Relaxed surfaces of MgTcO3 (R3c)

Miller indices refer to the conventional cell with roughly a = 5.1 Å, c = 13.8 Å. A slab's termination, or an adsorbate's site, needn't be the most stable one. Unless it was free, the lattice is the bulk crystal's, which may come from another functional.

A (01-12) slab (6 Mg, 18 O and 6 Tc atoms), relaxed in r2SCAN with the first 10 atoms held:
30
Lattice="5.1404 0 0 0 5.4884 0 0 0 24.2166" pbc="T T F"
O 4.433 0.38 10.965
O 3.277 3.124 10.965
Mg 2.57 1.072 11.315
Mg 0 3.816 11.315
O 1 2.316 12.221
O 1.57 5.061 12.221
Tc 0 0.704 12.842
Tc 2.57 3.448 12.842
O 3.433 1.654 13.252
O 4.278 4.398 13.252
O 1.845 2.681 7.291
O 0.724 5.425 7.291
Mg 2.478 0.766 7.611
Mg 0.091 3.51 7.611
O 4.137 1.959 8.35
O 3.573 4.704 8.35
Tc 0.019 0.361 9.017
Tc 2.551 3.105 9.017
O 1.709 1.302 9.542
O 0.861 4.046 9.542
O 0.762 0.664 14.755
O 1.809 3.409 14.756
Mg 2.643 1.382 15.068
Mg 5.068 4.126 15.068
O 4.109 2.64 16.04
O 3.603 5.384 16.041
Tc 0.104 1.044 16.531
Tc 2.468 3.789 16.531
O 1.605 2.123 17.034
O 0.967 4.868 17.034

A (11-20) slab (8 Mg, 24 O and 8 Tc atoms), relaxed in r2SCAN:
40
Lattice="5.4884 0 0 0.6739 7.4894 0 0 0 24.1513" pbc="T T F"
O 5.053 6.976 7.254
O 1.33 4.136 7.467
O 2.794 1.899 7.6
Tc 2.971 0.073 8.228
Mg 0.752 2.263 8.233
Mg 0.993 5.964 8.195
Tc 2.99 3.741 8.302
O 3.126 5.663 8.822
O 0.925 0.417 9.021
O 4.741 3.121 9.237
O 2.012 3.116 9.857
O 3.666 0.408 9.994
O 5.859 5.628 10.083
Tc 0.061 0.002 10.77
Mg 3.524 2.224 10.829
Tc 0.345 3.768 10.79
Mg 3.791 5.975 10.755
O 5.551 1.878 11.485
O 4.056 4.177 11.638
O 2.32 6.882 11.781
O 5.064 6.882 12.37
O 1.312 4.177 12.513
O 2.807 1.878 12.666
Mg 0.78 2.224 13.322
Tc 2.805 0.002 13.381
Tc 3.09 3.768 13.361
Mg 1.047 5.975 13.396
O 3.115 5.628 14.069
O 0.923 0.408 14.158
O 4.756 3.116 14.295
O 1.997 3.121 14.915
O 3.67 0.416 15.13
O 5.872 5.662 15.329
Tc 5.735 3.74 15.849
Tc 0.228 0.072 15.923
Mg 3.498 2.262 15.918
Mg 3.738 5.963 15.956
O 5.54 1.898 16.551
O 4.076 4.136 16.685
O 2.31 6.975 16.898

A (0001) slab (6 Mg, 18 O and 6 Tc atoms), relaxed in r2SCAN with the first 12 atoms held:
30
Lattice="5.1404 0 0 -2.5702 4.4517 0 0 0 27.7745" pbc="T T F"
Mg 0 0 11.321
Tc 0 2.968 11.837
O -0.707 1.404 12.858
O 1.708 3.137 12.858
O -1 4.362 12.858
Mg 2.57 1.484 13.629
Tc 0 0 14.145
O 3.433 0.169 15.166
O 1 1.394 15.166
O 3.277 2.888 15.166
Mg 0 2.968 15.938
Tc 2.57 1.484 16.453
Tc 0 0 7.725
O 1.788 0.099 8.183
O 4.161 1.5 8.183
O 1.761 2.854 8.183
Mg 0 2.968 9.118
Tc 2.57 1.484 9.449
O 0.876 1.646 10.52
O -1.582 2.87 10.52
O 0.706 4.387 10.52
O -0.874 1.64 17.478
O 1.587 2.874 17.478
O -0.712 4.389 17.478
Mg 0 0 18.47
Tc 0 2.968 18.804
O 0.681 1.496 19.712
O -1.615 3.114 19.712
O 0.934 4.294 19.712
Mg 2.57 1.484 19.869

A (10-14) slab (8 Mg, 24 O and 8 Tc atoms, net moment 2 μB), relaxed in r2SCAN with the first 18 atoms held:
40
Lattice="5.1404 0 0 0 7.5197 0 0 0 25.3726" pbc="T T F"
O 4.278 0.269 10.705
O 0.863 4.029 10.705
Mg 0 2.048 11.111
Mg 0 5.808 11.111
Tc 2.57 3.536 11.615
Tc 2.57 7.296 11.615
O 1.863 1.637 11.769
O 3.277 5.397 11.769
O 4.14 2.816 12.686
O 1 6.576 12.686
O 3.433 0.023 13.438
O 1.708 3.783 13.438
Mg 2.57 1.802 13.844
Mg 2.57 5.562 13.844
Tc 0 3.29 14.348
Tc 0 7.05 14.348
O 0.707 1.391 14.502
O 4.433 5.151 14.502
O 1.028 7.155 7.398
O 1.775 4.185 7.994
O 3.492 0.553 8.077
Mg 2.496 6.099 8.32
Mg 2.547 2.255 8.504
Tc 5.11 0.034 8.757
Tc 0.158 3.869 8.928
O 4.405 5.636 8.878
O 0.676 1.918 8.962
O 3.609 3.093 9.952
O 1.515 6.798 9.972
O 3.547 2.585 15.374
O 1.531 6.253 15.415
O 0.856 3.535 16.147
O 4.478 7.276 16.267
Mg 5.072 5.243 16.482
Mg 0.105 1.605 16.643
Tc 2.584 6.829 16.954
O 1.962 1.153 17.146
Tc 2.745 3.003 17.086
O 3.241 4.959 17.23
O 4.158 2.433 18.073
